Relaxed surfaces of MnGe3O8 (Cmmm)

Miller indices refer to the conventional cell with roughly a = 6.2 Å, b = 6.2 Å, c = 5.8 Å. A slab's termination, or an adsorbate's site, needn't be the most stable one. Unless it was free, the lattice is the bulk crystal's, which may come from another functional.

A (100) slab (24 Ge, 8 Mn and 64 O atoms), relaxed in r2SCAN:
96
Lattice="8.4798 0 0 0.6826 8.4523 0 0 0 26.0311" pbc="T T F"
O 4.24 0 7.051
O 2.291 2.113 7.089
O 0.342 4.226 7.051
O 6.872 6.339 7.089
Ge 3.272 1.048 8.142
Ge 1.308 3.177 8.142
Ge 7.853 5.274 8.142
Ge 5.889 7.403 8.142
O 6.639 0.284 8.222
O 8.344 1.857 8.22
O 4.716 2.368 8.222
O 6.421 3.941 8.22
O 2.74 4.51 8.222
O 4.445 6.083 8.22
O 0.817 6.595 8.222
O 2.523 8.167 8.22
Mn 0 0 8.458
Ge 6.53 2.113 8.512
Mn 4.581 4.226 8.458
Ge 2.632 6.339 8.512
O 4.24 0 9.494
O 2.29 2.112 9.512
O 0.341 4.226 9.494
O 6.871 6.338 9.512
O 0.001 0.001 10.251
O 6.531 2.114 10.308
O 4.582 4.227 10.251
O 2.632 6.34 10.308
Ge 4.24 0 11.341
Mn 2.291 2.113 11.345
Ge 0.341 4.226 11.341
Mn 6.872 6.339 11.345
O 2.37 0.227 11.43
O 4.164 1.882 11.429
O 0.417 2.344 11.43
O 2.211 3.999 11.429
O 6.951 4.453 11.43
O 8.746 6.108 11.429
O 4.998 6.57 11.43
O 6.792 8.226 11.429
Ge 7.504 1.058 11.545
Ge 5.557 3.168 11.545
Ge 3.605 5.284 11.545
Ge 1.659 7.395 11.545
O 0 0 12.68
O 6.53 2.113 12.723
O 4.581 4.226 12.68
O 2.632 6.339 12.723
O 4.24 0 13.308
O 0.341 4.226 13.308
O 2.291 2.113 13.351
O 6.872 6.339 13.351
Ge 3.266 1.055 14.486
Ge 1.315 3.171 14.486
Ge 7.848 5.281 14.486
Ge 5.896 7.397 14.486
O 6.606 0.231 14.602
O 8.4 1.886 14.601
O 4.661 2.34 14.602
O 6.455 3.995 14.601
O 2.707 4.457 14.602
O 4.502 6.112 14.601
O 0.762 6.566 14.602
O 2.556 8.221 14.601
Mn 0 0 14.686
Ge 6.531 2.113 14.691
Mn 4.581 4.226 14.686
Ge 2.632 6.339 14.691
O 4.239 -0.001 15.723
O 0.341 4.226 15.723
O 2.29 2.112 15.78
O 6.871 6.338 15.78
O 0.001 0.001 16.519
O 6.531 2.113 16.537
O 4.582 4.227 16.519
O 2.632 6.34 16.537
Ge 4.24 0 17.519
Ge 0.342 4.226 17.519
Mn 2.291 2.113 17.573
Mn 6.872 6.34 17.573
O 2.427 0.256 17.811
O 4.131 1.829 17.809
O 0.451 2.398 17.811
O 2.156 3.971 17.809
O 7.008 4.482 17.811
O 8.713 6.055 17.809
O 5.032 6.624 17.811
O 6.737 8.197 17.809
Ge 7.498 1.065 17.889
Ge 5.564 3.162 17.889
Ge 3.6 5.291 17.889
Ge 1.665 7.388 17.889
O 0 0 18.942
O 4.581 4.226 18.942
O 6.53 2.113 18.98
O 2.632 6.339 18.98

A (010) slab (24 Ge, 8 Mn and 64 O atoms), relaxed in r2SCAN:
96
Lattice="8.4735 0 0 0.6704 8.4469 0 0 0 26.0482" pbc="T T F"
O 7.508 1.042 7.093
O 5.535 3.179 7.093
O 3.607 5.266 7.093
O 1.633 7.402 7.093
O 5.085 0.783 8.19
O 1.433 1.324 8.198
Ge 6.522 2.111 8.188
O 3.137 2.898 8.196
O 7.959 3.438 8.193
Mn 4.571 4.222 8.168
O 1.183 5.007 8.19
O 6.005 5.547 8.198
Ge 2.62 6.334 8.188
O 7.709 7.121 8.196
O 4.057 7.662 8.193
Mn 9.143 8.446 8.168
Ge 3.258 1.058 8.499
Ge 1.312 3.165 8.499
Ge 7.83 5.281 8.499
Ge 5.884 7.388 8.499
O 7.472 1.082 9.513
O 5.571 3.14 9.513
O 3.571 5.305 9.513
O 1.669 7.363 9.513
O 3.273 1.044 10.297
O 1.299 3.18 10.297
O 7.845 5.267 10.297
O 5.871 7.403 10.297
O 0.892 0.824 11.439
Ge 7.498 1.056 11.35
Ge 5.548 3.167 11.35
O 3.68 3.4 11.44
O 5.464 5.047 11.439
Ge 3.596 5.28 11.35
Ge 1.646 7.39 11.35
O 8.252 7.623 11.44
O 5.628 1.285 11.479
Mn 2.286 2.112 11.538
O 7.418 2.939 11.478
O 1.726 5.508 11.479
Mn 6.858 6.335 11.538
O 3.516 7.162 11.478
Ge 4.237 0 11.561
Ge 0.335 4.223 11.561
O 3.253 1.065 12.721
O 1.319 3.159 12.721
O 7.825 5.288 12.721
O 5.891 7.382 12.721
O 7.506 1.047 13.328
O 5.539 3.176 13.328
O 3.605 5.271 13.328
O 1.638 7.4 13.328
Mn 0 0 14.51
Ge 6.523 2.112 14.487
Mn 4.572 4.224 14.51
Ge 2.621 6.335 14.487
O 5.132 0.827 14.569
O 1.394 1.288 14.609
O 3.178 2.936 14.608
O 7.914 3.397 14.57
O 1.23 5.05 14.569
O 5.966 5.511 14.609
O 7.75 7.159 14.608
O 4.012 7.62 14.57
Ge 3.262 1.056 14.698
Ge 1.31 3.168 14.698
Ge 7.834 5.279 14.698
Ge 5.882 7.392 14.698
O 7.487 1.068 15.751
O 5.559 3.155 15.751
O 3.585 5.292 15.751
O 1.657 7.379 15.751
O 3.287 1.03 16.536
O 1.287 3.196 16.536
O 7.859 5.254 16.536
O 5.859 7.419 16.536
Ge 7.501 1.054 17.549
Ge 5.546 3.171 17.549
Ge 3.599 5.277 17.549
Ge 1.644 7.394 17.549
O 0.853 0.788 17.85
O 5.425 5.012 17.85
Ge 4.238 0.001 17.86
O 5.675 1.329 17.858
Mn 2.287 2.113 17.88
O 7.372 2.897 17.855
O 3.721 3.437 17.852
Ge 0.336 4.224 17.86
O 1.773 5.552 17.858
Mn 6.859 6.336 17.88
O 3.471 7.12 17.855
O 8.293 7.661 17.852
O 3.251 1.069 18.955
O 1.323 3.156 18.955
O 7.823 5.293 18.955
O 5.895 7.38 18.955

A (110) slab (18 Ge, 6 Mn and 48 O atoms), relaxed in r2SCAN with the first 32 atoms held:
72
Lattice="7.2427 0 0 -1.8864 6.9927 0 0 0 26.9995" pbc="T T F"
O 5.577 0.198 11.051
O 3.303 1.94 11.051
O 1.013 3.694 11.051
O -1.262 5.436 11.051
O 0.819 1.069 11.545
O 5.779 2.817 11.544
O 3.497 4.565 11.545
O 1.214 6.313 11.544
Ge 2.477 0.873 12.399
Ge 0.198 2.619 12.399
Ge 5.155 4.369 12.399
Ge 2.876 6.115 12.399
O 4.138 0.675 13.253
O 1.856 2.423 13.253
O -0.426 4.171 13.253
O 4.534 5.919 13.253
O 6.614 1.552 13.746
O 4.34 3.294 13.746
O 2.05 5.048 13.746
O -0.225 6.79 13.746
Ge 4.957 1.743 14.601
Mn 2.674 3.491 14.601
Ge 0.392 5.24 14.601
Mn 5.353 6.988 14.601
O 5.574 0.193 15.455
O 3.299 1.935 15.455
O 1.009 3.689 15.455
O -1.266 5.431 15.455
O 0.815 1.064 15.949
O 5.775 2.812 15.948
O 3.493 4.56 15.949
O 1.211 6.308 15.948
O 0.979 1.278 7.022
O 5.928 3.011 7.022
O 3.657 4.775 7.022
O 1.363 6.507 7.022
Ge 2.427 0.798 8.001
Ge 0.138 2.551 8.001
Ge 5.105 4.294 8.001
Ge 2.816 6.047 8.001
O 4.215 0.775 8.781
O 1.933 2.524 8.78
O -0.349 4.272 8.781
O 4.611 6.02 8.78
O 6.64 1.585 9.365
O 4.366 3.328 9.365
O 2.076 5.082 9.365
O -0.199 6.824 9.365
Ge 4.956 1.742 10.201
Mn 2.673 3.49 10.193
Ge 0.391 5.239 10.201
Mn 5.352 6.986 10.193
Ge 2.47 0.858 16.804
Ge 0.185 2.609 16.804
Ge 5.148 4.355 16.804
Ge 2.863 6.105 16.804
O 4.173 0.72 17.596
O 1.888 2.465 17.635
O -0.392 4.216 17.596
O 4.566 5.961 17.635
O 6.676 1.671 18.219
O 4.439 3.385 18.219
O 2.111 5.168 18.219
O -0.125 6.881 18.219
Ge 4.916 1.69 18.943
Ge 0.351 5.186 18.943
Mn 2.634 3.439 18.995
Mn 5.312 6.935 18.995
O 5.709 0.355 19.91
O 3.421 2.109 19.91
O 1.145 3.852 19.91
O -1.144 5.605 19.91

A (130) slab (36 Ge, 12 Mn and 96 O atoms), relaxed in r2SCAN with the first 64 atoms held:
144
Lattice="9.8426 0 0 0 11.4995 0 0 0 26.6485" pbc="T T F"
O 2.348 1.442 11.081
O 2.348 4.307 11.081
O 2.348 7.192 11.081
O 2.348 10.057 11.081
Ge 8.856 1.435 11.243
Ge 8.856 4.314 11.243
Ge 8.856 7.185 11.243
Ge 8.856 10.064 11.243
O 5.521 1.442 11.405
O 5.521 4.307 11.405
O 5.521 7.192 11.405
O 5.521 10.057 11.405
O 0.158 0 11.625
O 0.159 2.875 11.626
O 0.158 5.75 11.625
O 0.159 8.625 11.626
Mn 1.965 0 12.229
Ge 1.965 2.875 12.229
Mn 1.965 5.75 12.229
Ge 1.965 8.625 12.229
O 3.772 0 12.832
O 3.772 2.875 12.832
O 3.772 5.75 12.832
O 3.772 8.625 12.832
O 8.252 1.442 13.052
O 8.252 4.307 13.052
O 8.252 7.192 13.052
O 8.252 10.057 13.052
Ge 4.917 1.435 13.214
Ge 4.917 4.314 13.214
Ge 4.917 7.185 13.214
Ge 4.917 10.064 13.214
O 1.582 1.442 13.376
O 1.582 4.307 13.376
O 1.582 7.192 13.376
O 1.582 10.057 13.376
O 6.062 0 13.596
O 6.063 2.875 13.596
O 6.062 5.75 13.596
O 6.063 8.625 13.596
Mn 7.869 0 14.199
Ge 7.869 2.875 14.199
Mn 7.869 5.75 14.199
Ge 7.869 8.625 14.199
O 9.676 0 14.803
O 9.676 2.875 14.802
O 9.676 5.75 14.803
O 9.676 8.625 14.802
O 4.313 1.442 15.023
O 4.313 4.307 15.023
O 4.313 7.192 15.023
O 4.313 10.057 15.023
Ge 0.979 1.435 15.185
Ge 0.979 4.314 15.185
Ge 0.979 7.185 15.185
Ge 0.979 10.064 15.185
O 7.486 1.442 15.347
O 7.486 4.307 15.347
O 7.486 7.192 15.347
O 7.486 10.057 15.347
O 2.123 0 15.567
O 2.124 2.875 15.567
O 2.123 5.75 15.567
O 2.124 8.625 15.567
O 0.057 1.441 7.146
O 0.057 4.309 7.146
O 0.057 7.191 7.146
O 0.057 10.059 7.146
Mn 0.021 0 8.22
Mn 0.021 5.75 8.22
Ge 0.049 2.875 8.27
Ge 0.049 8.625 8.27
O 1.881 0 8.685
O 1.894 2.875 8.683
O 1.881 5.75 8.685
O 1.894 8.625 8.683
O 6.324 1.436 9.134
O 6.324 4.314 9.134
O 6.324 7.185 9.134
O 6.324 10.064 9.134
O 4.095 0 9.435
Ge 2.937 1.434 9.375
Ge 2.937 4.316 9.375
O 4.095 5.75 9.435
Ge 2.937 7.184 9.375
Ge 2.937 10.066 9.375
O 9.468 1.471 9.46
O 4.087 2.875 9.457
O 9.468 4.279 9.46
O 9.468 7.221 9.46
O 4.087 8.625 9.457
O 9.468 10.029 9.46
Mn 5.997 0 10.163
Ge 6.001 2.875 10.221
Mn 5.997 5.75 10.163
Ge 6.001 8.625 10.221
O 7.742 0 10.879
O 7.739 2.875 10.928
O 7.742 5.75 10.879
O 7.739 8.625 10.928
Mn 3.899 0 16.163
Ge 3.895 2.875 16.156
Mn 3.899 5.75 16.163
Ge 3.895 8.625 16.156
O 5.693 0 16.89
O 5.686 2.875 16.874
O 5.693 5.75 16.89
O 5.686 8.625 16.874
O 0.361 1.464 16.962
O 0.361 4.286 16.962
O 0.361 7.214 16.962
O 0.361 10.036 16.962
Ge 6.923 1.435 17.061
Ge 6.923 4.315 17.061
Ge 6.923 7.185 17.061
Ge 6.923 10.064 17.061
O 3.538 1.44 17.306
O 3.538 4.309 17.306
O 3.538 7.19 17.306
O 3.538 10.059 17.306
O 7.884 0 17.699
O 7.871 2.875 17.704
O 7.884 5.75 17.699
O 7.871 8.625 17.704
Ge 0.058 2.875 18.239
Ge 0.058 8.625 18.239
Mn 0.011 0 18.278
Mn 0.011 5.75 18.278
O 1.8 0 18.898
O 1.82 2.875 18.888
O 1.8 5.75 18.898
O 1.82 8.625 18.888
Ge 3.074 1.436 19.105
Ge 3.074 4.313 19.105
Ge 3.074 7.186 19.105
Ge 3.074 10.063 19.105
O 9.457 1.427 19.265
O 9.457 4.323 19.265
O 9.457 7.176 19.265
O 9.457 10.073 19.265
O 4.025 0 19.695
O 4.038 2.875 19.688
O 4.025 5.75 19.695
O 4.038 8.625 19.688
